Relaxed structures: Pa-3 CuS2(100) on Pm-3m YbHg(100)

2 cells of CuS2(100) on 5 of YbHg(100), with [01-1] along [012]; the film is strained by −0.2% and −0.2% in the plane and +0.6% along its normal. The learned potential PET-MAD placed the film on the substrate, for up to three pairs of terminations. DFT then relaxed up to 6 Å on each side of the interface, with the rest of the substrate held and the rest of the film rigid, and the same atoms of each slab alone.

The interface (16 Cu, 20 Hg, 32 S and 20 Yb atoms), relaxed in r2SCAN+rVV10:
88
Lattice="3.6372 7.2743 0 -7.2743 3.6372 0 0 0 40.32" pbc="T T F"
Hg -1.815 1.815 7.385
Hg -5.452 5.452 7.385
Hg -1.815 5.452 7.385
Hg 1.822 5.452 7.385
Hg -1.815 9.089 7.385
Yb -3.636 3.635 9.271
Yb 0.001 3.635 9.271
Yb -3.636 7.272 9.271
Yb 0.001 7.273 9.271
Yb -3.636 10.91 9.271
Hg -1.816 1.822 11.163
Hg -5.454 5.459 11.163
Hg -1.816 5.459 11.163
Hg 1.821 5.459 11.163
Hg -1.816 9.096 11.163
Yb 0 0 13.08
Yb -3.637 3.637 13.08
Yb 0 3.637 13.08
Yb -3.637 7.274 13.08
Yb 0 7.274 13.08
Hg -1.819 1.819 14.899
Hg -5.456 5.456 14.899
Hg -1.819 5.456 14.899
Hg 1.819 5.456 14.899
Hg -1.819 9.093 14.899
Yb -3.61 3.635 16.843
Yb 0.038 7.194 16.782
Yb 0.018 3.575 16.895
Yb -3.662 7.256 16.883
Yb -3.559 10.849 16.891
Hg -1.875 1.695 18.556
Hg -1.865 5.492 18.642
Hg -1.67 9.013 18.582
Hg 1.832 5.38 18.728
Hg -5.386 5.384 18.802
Yb -3.34 10.319 20.876
Yb -3.261 3.414 21.042
S -1.329 1.5 21.164
S -1.271 5.225 21.179
S -1.381 8.634 21.23
Yb 0.651 3.306 21.589
Yb 0.55 6.975 22.001
S 2.554 5.153 22.633
S -5.653 4.456 22.901
Yb -2.783 6.868 23.222
S -3.609 4.083 23.615
S -0.668 3.295 23.866
Cu -3.43 10.129 23.975
S -0.434 7.54 24.339
Cu -2.605 2.109 24.424
Cu -0.399 5.347 24.628
Cu 0.777 1.923 24.735
S -3.566 6.93 26.22
S -3.095 10.046 26.176
S -1.887 1.509 26.546
S -5.806 4.625 26.636
S -1.229 4.761 26.642
Cu 0.039 2.804 27.14
S 2.002 4.156 27.069
Cu -3.513 4.685 27.133
Cu 1.955 6.483 27.148
Cu -1.773 8.229 27.164
S -3.463 2.28 27.601
S -0.448 6.272 27.739
S -0.682 3.177 29.402
S -3.206 5.363 29.393
S 2.25 7.182 29.393
S -2.501 8.633 29.402
Cu -2.639 1.892 30.016
Cu -6.324 3.696 30.019
Cu -0.868 5.514 30.019
Cu -4.458 7.348 30.016
S 0.825 2.414 30.524
S -3.956 3.852 30.52
S 1.5 5.67 30.52
S -0.993 7.87 30.524
S -1.937 1.589 32.43
S -1.249 4.851 32.431
S -3.756 7.045 32.43
S -3.068 10.306 32.431
Cu 0.143 2.894 32.707
Cu -3.699 4.646 32.706
Cu 1.757 6.465 32.706
Cu -1.676 8.35 32.707
S -3.477 2.391 33.497
S 1.978 4.21 33.497
S -5.955 4.594 33.502
S -0.499 6.413 33.502

The strained slab of Pa-3 CuS2(100) alone (16 Cu and 32 S atoms), relaxed in r2SCAN+rVV10:
48
Lattice="3.6372 7.2743 0 -7.2743 3.6372 0 0 0 23.04" pbc="T T F"
S -0.255 2.662 6.576
S -2.681 4.883 6.577
S 2.775 6.702 6.577
S -2.074 8.117 6.576
Cu -2.089 1.322 7.308
Cu -5.865 3.095 7.307
Cu -0.409 4.914 7.307
Cu -3.908 6.778 7.308
S -3.458 3.314 7.619
S 1.998 5.132 7.619
S -5.965 5.509 7.617
S -0.509 7.328 7.617
S -1.383 0.881 9.536
S -0.708 4.137 9.536
S -3.202 6.337 9.536
S -2.526 9.593 9.536
Cu -3.066 3.986 10.049
Cu 2.389 5.805 10.049
Cu 0.593 2.176 10.051
Cu -1.226 7.631 10.051
S -2.895 1.632 10.654
S -5.407 3.827 10.653
S 0.049 5.646 10.653
S -4.713 7.088 10.654
S -0.16 2.549 12.377
S -2.684 4.735 12.369
S 2.771 6.554 12.369
S -1.979 8.005 12.377
Cu -2.118 1.264 12.992
Cu -5.802 3.068 12.994
Cu -0.346 4.886 12.994
Cu -3.936 6.72 12.992
S -3.434 3.224 13.495
S 2.022 5.042 13.495
S -5.927 5.423 13.499
S -0.472 7.242 13.499
S -1.416 0.961 15.405
S -0.727 4.222 15.406
S -3.234 6.416 15.405
S -2.546 9.678 15.406
Cu 0.665 2.266 15.682
Cu -3.177 4.018 15.681
Cu 2.279 5.837 15.681
Cu -1.154 7.722 15.682
S -2.955 1.763 16.473
S -5.433 3.966 16.477
S 0.023 5.785 16.477
S -4.774 7.219 16.473
